Relaxed structures from a DFT study of these cases:
- MoO2Cl2 adsorbed on a full inhibitor layer of acetic acid (bound by AcOH → C2H3O* + O* + ½ H2; 3.9 per nm²), less one molecule per cell, on bare Mo(110)
- the reaction [O]* + MoO2Cl2 → Cl* + [O]MoO2Cl* at a full inhibitor layer of acetic acid (bound by AcOH → C2H3O* + O* + ½ H2; 3.9 per nm²) on bare Mo(110)
- the reaction MoO2Cl2 → MoO2Cl* + Cl* at a full inhibitor layer of acetic acid (bound by AcOH → C2H3O* + O* + ½ H2; 3.9 per nm²) on bare Mo(110)
- the reaction MoO2Cl2 → MoO2Cl* + Cl* at a full inhibitor layer of acetic acid (bound by AcOH → C2H3O* + O* + ½ H2; 3.9 per nm²), less one molecule per cell, on bare Mo(110)
- MoO2Cl2 adsorbed on a full inhibitor layer of acetic acid (bound by AcOH → C2H3O* + O* + ½ H2; 3.9 per nm²) on bare Mo(110)
- the reaction MoO2Cl2 → MoOCl2* + O* at a full inhibitor layer of acetic acid (bound by AcOH → C2H3O* + O* + ½ H2; 3.9 per nm²) on bare Mo(110)

They can include metastable forms and reference structures, such as a clean host or a free molecule. Learned potentials proposed many of the starting structures, and made any amorphous part.

A slab (C12Cl2H18Mo89O14), relaxed in r2SCAN+rVV10 with the first 44 atoms held:
135
Lattice="12.9631 0 0 -6.1003 11.8623 0 0 0 25" pbc="T T F"
Mo 6.482 0 6
Mo 9.15 0.539 6
Mo 11.819 1.078 6
Mo 1.525 1.618 6
Mo 4.194 2.157 6
Mo 6.863 2.696 6
Mo 9.532 3.235 6
Mo -0.762 3.774 6
Mo 1.906 4.314 6
Mo 4.575 4.853 6
Mo 7.244 5.392 6
Mo -3.05 5.931 6
Mo -0.381 6.47 6
Mo 2.288 7.01 6
Mo 4.957 7.549 6
Mo 7.625 8.088 6
Mo -2.669 8.627 6
Mo 0 9.166 6
Mo 2.669 9.706 6
Mo 5.338 10.245 6
Mo -4.957 10.784 6
Mo -2.288 11.323 6
Mo 0 0 8.223
Mo 2.669 0.539 8.223
Mo 5.338 1.078 8.223
Mo 8.007 1.618 8.223
Mo 10.676 2.157 8.223
Mo 0.381 2.696 8.223
Mo 3.05 3.235 8.223
Mo 5.719 3.774 8.223
Mo 8.388 4.314 8.223
Mo -1.906 4.853 8.223
Mo 0.763 5.392 8.223
Mo 3.431 5.931 8.223
Mo 6.1 6.47 8.223
Mo 8.769 7.01 8.223
Mo -1.525 7.549 8.223
Mo 1.144 8.088 8.223
Mo 3.813 8.627 8.223
Mo 6.482 9.166 8.223
Mo -3.813 9.706 8.223
Mo -1.144 10.245 8.223
Mo 1.525 10.784 8.223
Mo 4.194 11.323 8.223
Mo -0.758 3.748 10.446
Mo 1.9 4.329 10.431
Mo 4.613 4.875 10.441
Mo 9.914 5.91 10.413
Mo 2.322 7.013 10.423
Mo 0.02 9.162 10.395
Mo 0.367 11.845 10.434
Mo 9.145 0.551 10.483
Mo 11.83 1.064 10.469
Mo 1.53 1.628 10.455
Mo 4.177 2.163 10.456
Mo 6.868 2.715 10.465
Mo 9.535 3.236 10.486
Mo 7.279 5.413 10.483
Mo -0.373 6.475 10.46
Mo 4.984 7.568 10.489
Mo 7.624 8.098 10.483
Mo -2.648 8.646 10.488
Mo 2.673 9.72 10.456
Mo 5.334 10.254 10.459
Mo -4.92 10.789 10.453
Mo -2.295 11.347 10.493
Mo 0.791 5.435 12.544
Mo -0.005 0.106 12.574
Mo 3.099 3.298 12.596
Mo 5.681 3.786 12.59
Mo -1.859 4.927 12.647
Mo -1.54 7.609 12.623
Mo 1.206 8.098 12.637
Mo 3.864 8.673 12.592
Mo 1.438 10.726 12.644
Mo 2.665 0.626 12.727
Mo 5.383 1.151 12.695
Mo 7.951 1.556 12.689
Mo 10.64 2.227 12.674
Mo 0.257 2.801 12.698
Mo 8.414 4.308 12.75
Mo 3.397 5.944 12.66
Mo 8.932 7.069 12.732
Mo 6.617 9.225 12.714
Mo -3.943 9.803 12.678
Mo 4.183 11.313 12.727
Mo 6.111 6.459 12.78
Mo -1.157 10.331 12.755
O 1.844 6.555 13.842
O 9.085 2.723 13.884
O -0.257 4.373 13.874
O 6.801 4.86 13.867
O 2.572 11.861 13.856
O 4.503 7.089 13.953
O 4.898 9.72 13.995
O 11.475 0.602 14.117
O -0.402 8.62 14.095
C -0.525 1.579 14.232
C 4.541 2.438 14.223
O 9.545 5.48 14.19
C -2.38 6.409 14.243
O 3.168 2.09 14.262
O 6.787 7.882 14.304
C 8.14 8.297 14.271
C 0.509 9.661 14.259
O -3.566 11.087 14.318
C -2.201 11.203 14.358
C 4.956 3.058 15.531
H 5.98 3.427 15.507
C -0.091 1.792 15.645
C -1.833 6.475 15.639
Mo 4.716 8.35 15.562
C -4.31 8.623 15.641
H -3.234 8.786 15.613
H 0.769 2.461 15.692
C 0.806 9.862 15.704
C -1.819 11.658 15.735
H 5.312 0.128 15.813
H 4.299 3.893 15.792
H -1.202 5.594 15.796
H -1.222 7.36 15.799
H 1.513 10.677 15.855
H 3.603 0.591 16.05
H 0.168 0.83 16.099
H 1.238 8.947 16.103
H -4.791 9.511 16.051
H -0.914 2.23 16.219
O 3.182 8.358 16.173
H 4.875 2.314 16.33
H 8.428 7.786 16.31
H -0.107 10.055 16.262
H -2.65 6.444 16.361
H -1.985 10.821 16.424
Cl 5.61 6.582 16.763
Cl 5.759 9.965 16.857

A slab (C12H18Mo88O12), relaxed in r2SCAN+rVV10 with the first 44 atoms held:
130
Lattice="12.9631 0 0 -6.1003 11.8623 0 0 0 25" pbc="T T F"
Mo 6.482 0 6
Mo 9.15 0.539 6
Mo 11.819 1.078 6
Mo 1.525 1.618 6
Mo 4.194 2.157 6
Mo 6.863 2.696 6
Mo 9.532 3.235 6
Mo -0.762 3.774 6
Mo 1.906 4.314 6
Mo 4.575 4.853 6
Mo 7.244 5.392 6
Mo -3.05 5.931 6
Mo -0.381 6.47 6
Mo 2.288 7.01 6
Mo 4.957 7.549 6
Mo 7.625 8.088 6
Mo -2.669 8.627 6
Mo 0 9.166 6
Mo 2.669 9.706 6
Mo 5.338 10.245 6
Mo -4.957 10.784 6
Mo -2.288 11.323 6
Mo 0 0 8.223
Mo 2.669 0.539 8.223
Mo 5.338 1.078 8.223
Mo 8.007 1.618 8.223
Mo 10.676 2.157 8.223
Mo 0.381 2.696 8.223
Mo 3.05 3.235 8.223
Mo 5.719 3.774 8.223
Mo 8.388 4.314 8.223
Mo -1.906 4.853 8.223
Mo 0.763 5.392 8.223
Mo 3.431 5.931 8.223
Mo 6.1 6.47 8.223
Mo 8.769 7.01 8.223
Mo -1.525 7.549 8.223
Mo 1.144 8.088 8.223
Mo 3.813 8.627 8.223
Mo 6.482 9.166 8.223
Mo -3.813 9.706 8.223
Mo -1.144 10.245 8.223
Mo 1.525 10.784 8.223
Mo 4.194 11.323 8.223
Mo -0.76 3.751 10.446
Mo 1.889 4.318 10.422
Mo 4.609 4.854 10.438
Mo 9.904 5.919 10.413
Mo 2.319 7.002 10.419
Mo 0.021 9.155 10.384
Mo 2.685 9.72 10.45
Mo 0.376 11.838 10.429
Mo 9.143 0.564 10.472
Mo 11.828 1.074 10.468
Mo 1.536 1.62 10.454
Mo 4.183 2.165 10.468
Mo 6.857 2.715 10.457
Mo 9.521 3.251 10.509
Mo 7.271 5.422 10.469
Mo -0.382 6.473 10.459
Mo 4.983 7.56 10.515
Mo 7.619 8.106 10.488
Mo -2.652 8.646 10.496
Mo 5.33 10.264 10.465
Mo -4.918 10.786 10.475
Mo -2.29 11.341 10.5
Mo 0.779 5.42 12.544
Mo 0.01 0.121 12.574
Mo 3.072 3.278 12.583
Mo 5.732 3.822 12.604
Mo 3.378 5.92 12.645
Mo -1.556 7.596 12.633
Mo 1.202 8.084 12.604
Mo 3.856 8.661 12.625
Mo 1.457 10.73 12.623
Mo 5.396 1.117 12.662
Mo 7.948 1.568 12.69
Mo 10.665 2.199 12.679
Mo 0.268 2.792 12.705
Mo 8.414 4.293 12.697
Mo -1.829 4.915 12.652
Mo 6.041 6.461 12.741
Mo 8.892 7.035 12.728
Mo -3.933 9.786 12.698
Mo -1.12 10.29 12.745
Mo 4.196 11.31 12.743
Mo 2.683 0.616 12.757
Mo 6.585 9.244 12.761
O 8.681 0.02 13.84
O 1.82 6.555 13.835
O 4.437 7.103 13.82
O 9.097 2.744 13.869
O -0.26 4.355 13.895
O 4.913 9.824 13.865
C 4.578 2.456 14.128
O -0.375 8.616 14.118
O 11.501 0.587 14.171
C -0.502 1.562 14.246
O 9.5 5.442 14.176
C -2.422 6.38 14.234
C 0.622 9.583 14.235
O 3.226 2.109 14.293
O 6.755 7.818 14.262
C 8.079 8.268 14.264
C -2.104 11.211 14.333
O -3.47 11.077 14.357
H 5.947 3.9 15.033
C 5.134 3.203 15.315
C -0.033 1.801 15.647
C -1.904 6.471 15.638
C 1.128 9.671 15.644
H 5.548 0.04 15.678
H 0.799 2.506 15.666
C 8.491 8.623 15.665
H -3.423 8.905 15.718
H 1.835 10.494 15.746
C -1.607 11.63 15.687
H 4.35 3.785 15.807
H -1.245 7.325 15.77
H -1.333 5.561 15.85
H 1.64 8.736 15.893
H 5.588 2.51 16.033
H 7.884 9.45 16.046
H 3.895 0.599 16.069
H 0.29 0.855 16.094
H -0.856 2.206 16.245
H -2.734 6.527 16.343
H 8.318 7.756 16.311
H 0.308 9.801 16.354
H -1.748 10.787 16.375

A slab (C12Cl2H18Mo89O14, net moment 0.8 μB), relaxed in r2SCAN+rVV10 with the first 44 atoms held:
135
Lattice="12.9631 0 0 -6.1003 11.8623 0 0 0 25" pbc="T T F"
Mo 6.482 0 6
Mo 9.15 0.539 6
Mo 11.819 1.078 6
Mo 1.525 1.618 6
Mo 4.194 2.157 6
Mo 6.863 2.696 6
Mo 9.532 3.235 6
Mo -0.762 3.774 6
Mo 1.906 4.314 6
Mo 4.575 4.853 6
Mo 7.244 5.392 6
Mo -3.05 5.931 6
Mo -0.381 6.47 6
Mo 2.288 7.01 6
Mo 4.957 7.549 6
Mo 7.625 8.088 6
Mo -2.669 8.627 6
Mo 0 9.166 6
Mo 2.669 9.706 6
Mo 5.338 10.245 6
Mo -4.957 10.784 6
Mo -2.288 11.323 6
Mo 0 0 8.223
Mo 2.669 0.539 8.223
Mo 5.338 1.078 8.223
Mo 8.007 1.618 8.223
Mo 10.676 2.157 8.223
Mo 0.381 2.696 8.223
Mo 3.05 3.235 8.223
Mo 5.719 3.774 8.223
Mo 8.388 4.314 8.223
Mo -1.906 4.853 8.223
Mo 0.763 5.392 8.223
Mo 3.431 5.931 8.223
Mo 6.1 6.47 8.223
Mo 8.769 7.01 8.223
Mo -1.525 7.549 8.223
Mo 1.144 8.088 8.223
Mo 3.813 8.627 8.223
Mo 6.482 9.166 8.223
Mo -3.813 9.706 8.223
Mo -1.144 10.245 8.223
Mo 1.525 10.784 8.223
Mo 4.194 11.323 8.223
Mo -0.759 3.746 10.446
Mo 1.9 4.326 10.432
Mo 4.613 4.874 10.442
Mo 9.914 5.909 10.414
Mo 2.323 7.01 10.422
Mo 0.022 9.161 10.394
Mo 0.368 11.846 10.433
Mo 9.145 0.553 10.485
Mo 11.829 1.063 10.472
Mo 1.53 1.626 10.456
Mo 4.178 2.165 10.458
Mo 6.868 2.715 10.466
Mo 9.534 3.236 10.489
Mo 7.278 5.413 10.489
Mo -0.374 6.473 10.46
Mo 4.985 7.569 10.492
Mo 7.626 8.097 10.485
Mo -2.647 8.645 10.49
Mo 2.673 9.722 10.451
Mo 5.335 10.256 10.455
Mo -4.919 10.788 10.454
Mo -2.293 11.345 10.494
Mo 0.791 5.433 12.542
Mo -0.005 0.105 12.576
Mo 3.099 3.297 12.599
Mo 5.68 3.79 12.595
Mo -1.86 4.924 12.648
Mo -1.537 7.611 12.624
Mo 1.211 8.098 12.631
Mo 3.87 8.666 12.576
Mo 1.435 10.731 12.643
Mo 2.666 0.625 12.728
Mo 5.382 1.149 12.695
Mo 7.951 1.555 12.69
Mo 10.639 2.227 12.677
Mo 0.258 2.798 12.697
Mo 3.399 5.935 12.664
Mo 8.935 7.067 12.734
Mo 6.612 9.22 12.718
Mo -3.946 9.802 12.68
Mo 4.187 11.291 12.726
Mo 8.409 4.311 12.756
Mo 6.116 6.462 12.78
Mo -1.15 10.326 12.752
O 1.842 6.553 13.838
O 9.083 2.723 13.887
O -0.256 4.37 13.872
O 6.795 4.863 13.876
O 2.574 11.859 13.852
O 4.489 7.097 13.951
O 4.878 9.702 14.013
O 11.47 0.602 14.111
O -0.391 8.617 14.101
C -0.527 1.575 14.231
C 4.544 2.431 14.225
O 9.548 5.48 14.194
C -2.372 6.406 14.245
O 3.169 2.089 14.265
O 6.783 7.881 14.314
C 8.142 8.294 14.274
C 0.529 9.649 14.257
O -3.554 11.086 14.32
C -2.188 11.199 14.354
C 4.963 3.046 15.535
H 5.989 3.407 15.512
C -0.093 1.787 15.644
C -1.821 6.468 15.639
Mo 4.813 8.333 15.619
C -4.299 8.621 15.64
H -3.223 8.781 15.603
H 0.753 2.472 15.693
C 0.858 9.838 15.699
C -1.793 11.638 15.732
H 5.341 0.105 15.802
H 4.31 3.886 15.796
H -1.21 5.574 15.8
H -1.191 7.34 15.792
H 1.563 10.657 15.841
H 3.635 0.569 16.063
H 0.185 0.828 16.092
H 1.307 8.921 16.078
H -4.773 9.512 16.053
H -0.924 2.205 16.223
O 3.264 8.29 16.197
H 4.874 2.303 16.333
H 8.443 7.785 16.312
H -0.043 10.02 16.281
H -2.637 6.46 16.363
H -1.951 10.793 16.412
Cl 5.741 6.59 16.825
Cl 5.801 10.001 16.884

A slab (C12Cl2H18Mo89O14), relaxed in r2SCAN+rVV10 with the first 44 atoms held:
135
Lattice="12.9631 0 0 -6.1003 11.8623 0 0 0 25" pbc="T T F"
Mo 6.482 0 6
Mo 9.15 0.539 6
Mo 11.819 1.078 6
Mo 1.525 1.618 6
Mo 4.194 2.157 6
Mo 6.863 2.696 6
Mo 9.532 3.235 6
Mo -0.762 3.774 6
Mo 1.906 4.314 6
Mo 4.575 4.853 6
Mo 7.244 5.392 6
Mo -3.05 5.931 6
Mo -0.381 6.47 6
Mo 2.288 7.01 6
Mo 4.957 7.549 6
Mo 7.625 8.088 6
Mo -2.669 8.627 6
Mo 0 9.166 6
Mo 2.669 9.706 6
Mo 5.338 10.245 6
Mo -4.957 10.784 6
Mo -2.288 11.323 6
Mo 0 0 8.223
Mo 2.669 0.539 8.223
Mo 5.338 1.078 8.223
Mo 8.007 1.618 8.223
Mo 10.676 2.157 8.223
Mo 0.381 2.696 8.223
Mo 3.05 3.235 8.223
Mo 5.719 3.774 8.223
Mo 8.388 4.314 8.223
Mo -1.906 4.853 8.223
Mo 0.763 5.392 8.223
Mo 3.431 5.931 8.223
Mo 6.1 6.47 8.223
Mo 8.769 7.01 8.223
Mo -1.525 7.549 8.223
Mo 1.144 8.088 8.223
Mo 3.813 8.627 8.223
Mo 6.482 9.166 8.223
Mo -3.813 9.706 8.223
Mo -1.144 10.245 8.223
Mo 1.525 10.784 8.223
Mo 4.194 11.323 8.223
Mo 6.878 2.715 10.432
Mo 4.607 4.84 10.431
Mo 7.259 5.43 10.447
Mo 9.898 5.941 10.434
Mo 2.321 6.998 10.418
Mo 0.014 9.151 10.397
Mo 2.674 9.71 10.447
Mo 5.321 10.276 10.444
Mo 0.385 11.83 10.427
Mo 9.146 0.564 10.468
Mo 11.838 1.092 10.468
Mo 1.549 1.655 10.493
Mo 4.22 2.158 10.454
Mo 9.508 3.268 10.475
Mo -0.768 3.773 10.476
Mo 1.895 4.292 10.486
Mo -0.376 6.479 10.472
Mo 4.975 7.559 10.485
Mo 7.628 8.124 10.458
Mo -2.656 8.65 10.527
Mo -4.949 10.796 10.467
Mo -2.3 11.325 10.495
Mo 0.019 0.185 12.593
Mo 2.703 0.575 12.619
Mo 5.433 1.086 12.559
Mo 5.756 3.835 12.605
Mo 0.779 5.445 12.555
Mo 3.422 5.908 12.583
Mo -1.548 7.552 12.649
Mo 1.197 8.11 12.645
Mo 3.866 8.66 12.598
Mo 1.478 10.748 12.621
Mo 8.012 1.564 12.66
Mo 10.728 2.194 12.665
Mo 8.444 4.242 12.661
Mo -1.8 4.904 12.67
Mo 6.045 6.489 12.67
Mo 8.788 7.037 12.67
Mo 6.504 9.284 12.661
Mo 4.184 11.282 12.727
Mo 3.122 3.329 12.757
Mo -3.904 9.797 12.806
Mo -1.15 10.237 12.77
Mo 0.418 2.766 12.937
O 8.689 0.034 13.849
O 9.102 2.736 13.86
O -0.338 4.456 13.917
O 4.388 7.069 13.946
O 4.921 9.785 13.872
O 1.919 6.547 13.958
O 11.513 0.591 14.077
O 4.069 1.539 14.077
O 9.416 5.494 14.113
O 7.28 7.599 14.056
O -0.297 8.633 14.147
C 4.91 2.643 14.156
C -2.534 6.449 14.221
C 7.842 8.886 14.326
C 0.642 9.665 14.256
C -0.877 1.843 14.363
O -3.555 11.263 14.355
C -2.407 10.58 14.464
Cl 1.951 3.228 14.903
C 5.423 2.862 15.545
H 6.147 3.68 15.575
Mo 3.164 6.751 15.63
C -2.169 6.63 15.66
C 7.529 9.261 15.74
C 1.063 9.97 15.664
H 2.117 10.241 15.689
C -1.042 2.19 15.803
H -1.294 7.263 15.777
H 5.91 1.949 15.904
H 6.461 9.104 15.93
C -2.143 10.22 15.894
H -5.19 10.306 15.924
H -0.776 3.232 15.972
H -1.403 9.439 16.012
H 10.889 2.005 16.116
H -1.946 5.652 16.097
H 0.5 10.822 16.055
H 4.599 3.121 16.214
H -3.013 7.062 16.208
O 4.172 5.556 16.265
O 3.625 8.238 16.286
H 0.902 9.111 16.319
H -0.383 1.564 16.414
H 8.083 8.633 16.447
H -3.07 9.926 16.384
H -1.788 11.125 16.402
Cl 1.224 6.364 16.842

A slab (C12ClH18Mo88O11), relaxed in r2SCAN+rVV10 with the first 44 atoms held:
130
Lattice="12.9631 0 0 -6.1003 11.8623 0 0 0 25" pbc="T T F"
Mo 6.482 0 6
Mo 9.15 0.539 6
Mo 11.819 1.078 6
Mo 1.525 1.618 6
Mo 4.194 2.157 6
Mo 6.863 2.696 6
Mo 9.532 3.235 6
Mo -0.762 3.774 6
Mo 1.906 4.314 6
Mo 4.575 4.853 6
Mo 7.244 5.392 6
Mo -3.05 5.931 6
Mo -0.381 6.47 6
Mo 2.288 7.01 6
Mo 4.957 7.549 6
Mo 7.625 8.088 6
Mo -2.669 8.627 6
Mo 0 9.166 6
Mo 2.669 9.706 6
Mo 5.338 10.245 6
Mo -4.957 10.784 6
Mo -2.288 11.323 6
Mo 0 0 8.223
Mo 2.669 0.539 8.223
Mo 5.338 1.078 8.223
Mo 8.007 1.618 8.223
Mo 10.676 2.157 8.223
Mo 0.381 2.696 8.223
Mo 3.05 3.235 8.223
Mo 5.719 3.774 8.223
Mo 8.388 4.314 8.223
Mo -1.906 4.853 8.223
Mo 0.763 5.392 8.223
Mo 3.431 5.931 8.223
Mo 6.1 6.47 8.223
Mo 8.769 7.01 8.223
Mo -1.525 7.549 8.223
Mo 1.144 8.088 8.223
Mo 3.813 8.627 8.223
Mo 6.482 9.166 8.223
Mo -3.813 9.706 8.223
Mo -1.144 10.245 8.223
Mo 1.525 10.784 8.223
Mo 4.194 11.323 8.223
Mo 6.885 2.714 10.434
Mo 4.599 4.835 10.417
Mo 9.888 5.938 10.442
Mo 2.31 6.984 10.394
Mo 0.009 9.156 10.387
Mo 0.384 11.833 10.435
Mo 9.153 0.557 10.478
Mo 11.841 1.089 10.469
Mo 1.549 1.648 10.504
Mo 4.224 2.158 10.46
Mo 9.51 3.265 10.474
Mo -0.769 3.76 10.478
Mo 1.906 4.298 10.503
Mo 7.253 5.438 10.465
Mo -0.384 6.464 10.466
Mo 4.967 7.561 10.471
Mo 7.63 8.131 10.456
Mo -2.654 8.642 10.523
Mo 2.673 9.707 10.451
Mo 5.332 10.273 10.46
Mo -4.94 10.794 10.47
Mo -2.296 11.327 10.501
Mo 3.803 8.648 12.54
Mo 0.014 0.153 12.601
Mo 2.699 0.588 12.632
Mo 5.438 1.106 12.578
Mo 5.739 3.838 12.602
Mo 0.8 5.451 12.559
Mo 3.455 5.96 12.625
Mo 6.039 6.45 12.554
Mo -1.544 7.543 12.627
Mo 1.153 8.116 12.585
Mo 1.448 10.752 12.645
Mo 8.018 1.572 12.672
Mo 10.727 2.181 12.683
Mo 3.113 3.335 12.75
Mo 8.475 4.221 12.677
Mo -1.781 4.882 12.679
Mo 8.841 7.03 12.711
Mo 6.457 9.262 12.676
Mo 4.166 11.293 12.735
Mo -3.978 9.786 12.772
Mo -1.187 10.243 12.768
Mo 0.416 2.772 12.948
O 1.993 6.642 13.81
O 8.679 0.027 13.871
O 9.113 2.721 13.896
O -0.314 4.467 13.936
O 4.846 9.72 13.871
O 7.041 7.579 14.015
O 11.522 0.587 14.074
O 4.071 1.536 14.107
O -0.322 8.631 14.143
C 4.871 2.668 14.16
O 9.329 5.528 14.183
C -2.5 6.352 14.217
C 8.017 8.556 14.269
C 0.694 9.582 14.251
C -0.891 1.86 14.367
C -2.399 10.71 14.428
O -3.626 11.238 14.353
Cl 1.953 3.242 14.913
C 5.339 2.985 15.549
H 6.065 3.802 15.537
C -2.012 6.507 15.627
C 1.298 9.613 15.625
H 2.177 10.257 15.632
H -1.096 7.091 15.669
C -1.076 2.194 15.808
C 8.12 8.726 15.756
H 1.595 8.596 15.903
C -1.933 10.587 15.855
H 5.818 2.107 15.994
H -0.807 3.233 15.983
H -1.809 5.513 16.036
H -1.1 11.278 16.008
H 10.849 2.017 16.107
H -3.944 9.253 16.051
H 7.254 9.294 16.111
H -1.575 9.582 16.082
H 4.49 3.28 16.173
H -2.776 6.98 16.249
H 8.095 7.746 16.241
H -0.425 1.562 16.423
H 0.597 9.975 16.38
H -2.734 10.871 16.54

A molecule (ClMoO3, net moment 1 μB), relaxed in r2SCAN+rVV10:
5
ClMoO3
O 0.527 0.146 -1.646
Mo 0.072 -0.018 -0.023
O 0.636 1.518 0.842
O 0.919 -1.307 0.676
Cl -2.153 -0.339 0.151

A slab (C10Cl2H15Mo89O12), relaxed in r2SCAN+rVV10 with the first 44 atoms held:
128
Lattice="12.9631 0 0 -6.1003 11.8623 0 0 0 25" pbc="T T F"
Mo 6.482 0 6
Mo 9.15 0.539 6
Mo 11.819 1.078 6
Mo 1.525 1.618 6
Mo 4.194 2.157 6
Mo 6.863 2.696 6
Mo 9.532 3.235 6
Mo -0.762 3.774 6
Mo 1.906 4.314 6
Mo 4.575 4.853 6
Mo 7.244 5.392 6
Mo -3.05 5.931 6
Mo -0.381 6.47 6
Mo 2.288 7.01 6
Mo 4.957 7.549 6
Mo 7.625 8.088 6
Mo -2.669 8.627 6
Mo 0 9.166 6
Mo 2.669 9.706 6
Mo 5.338 10.245 6
Mo -4.957 10.784 6
Mo -2.288 11.323 6
Mo 0 0 8.223
Mo 2.669 0.539 8.223
Mo 5.338 1.078 8.223
Mo 8.007 1.618 8.223
Mo 10.676 2.157 8.223
Mo 0.381 2.696 8.223
Mo 3.05 3.235 8.223
Mo 5.719 3.774 8.223
Mo 8.388 4.314 8.223
Mo -1.906 4.853 8.223
Mo 0.763 5.392 8.223
Mo 3.431 5.931 8.223
Mo 6.1 6.47 8.223
Mo 8.769 7.01 8.223
Mo -1.525 7.549 8.223
Mo 1.144 8.088 8.223
Mo 3.813 8.627 8.223
Mo 6.482 9.166 8.223
Mo -3.813 9.706 8.223
Mo -1.144 10.245 8.223
Mo 1.525 10.784 8.223
Mo 4.194 11.323 8.223
Mo -0.768 3.752 10.449
Mo 1.888 4.324 10.42
Mo 4.604 4.844 10.43
Mo 9.891 5.934 10.442
Mo 0.037 9.143 10.393
Mo -4.912 10.793 10.45
Mo 0.38 11.826 10.425
Mo 9.16 0.556 10.492
Mo 11.839 1.069 10.465
Mo 1.534 1.624 10.453
Mo 4.179 2.16 10.456
Mo 6.859 2.705 10.454
Mo 9.519 3.249 10.508
Mo 7.273 5.404 10.451
Mo -0.387 6.479 10.464
Mo 2.339 7.018 10.467
Mo 4.984 7.527 10.486
Mo 7.615 8.114 10.48
Mo -2.646 8.642 10.492
Mo 2.683 9.688 10.488
Mo 5.323 10.245 10.456
Mo -2.294 11.334 10.485
Mo 0.759 5.429 12.532
Mo 1.496 10.782 12.533
Mo -0.023 0.084 12.564
Mo 5.38 1.091 12.641
Mo 3.081 3.273 12.586
Mo 5.738 3.797 12.596
Mo 3.382 5.903 12.649
Mo -1.54 7.562 12.6
Mo 6.604 9.216 12.591
Mo 2.67 0.611 12.729
Mo 7.944 1.571 12.695
Mo 10.645 2.24 12.67
Mo 0.27 2.785 12.698
Mo 8.4 4.27 12.703
Mo -1.845 4.895 12.66
Mo 6.025 6.446 12.669
Mo 8.811 7.044 12.735
Mo -3.864 9.783 12.736
Mo -1.11 10.219 12.716
Mo 4.215 11.314 12.704
Mo 1.164 8.115 12.766
Mo 3.905 8.713 12.798
O 8.694 0.032 13.812
O 1.832 6.475 13.824
O 9.087 2.755 13.881
O -0.268 4.363 13.886
O 4.507 7.014 13.856
O 11.462 0.621 14.132
C 4.597 2.403 14.12
O 7.132 7.654 14.073
O 0.511 9.681 14.088
C -0.507 1.564 14.229
O 9.435 5.503 14.233
C -2.476 6.401 14.166
O 3.243 2.08 14.283
C 8.127 8.619 14.275
C -2.117 11.09 14.322
O -3.484 11.141 14.351
H 6 3.81 15.028
Cl 4.551 9.74 15.048
Mo 2.195 9.252 15.105
C 5.185 3.115 15.311
H -1.228 7.647 15.401
C -1.879 6.768 15.49
C -0.067 1.787 15.64
H -0.464 11.58 15.638
H 0.777 2.475 15.684
C 8.317 8.843 15.746
C -1.536 11.402 15.668
H 4.419 3.692 15.836
H -1.259 5.94 15.848
H 5.652 2.398 15.996
H -3.683 9.297 15.963
H 4.044 0.397 16.104
H 0.226 0.833 16.092
O 2.054 7.904 16.059
H 7.535 9.514 16.118
H -0.897 2.202 16.222
H -2.654 6.983 16.228
H 8.219 7.895 16.28
H -1.704 10.545 16.333
Cl 1.829 11.023 16.617
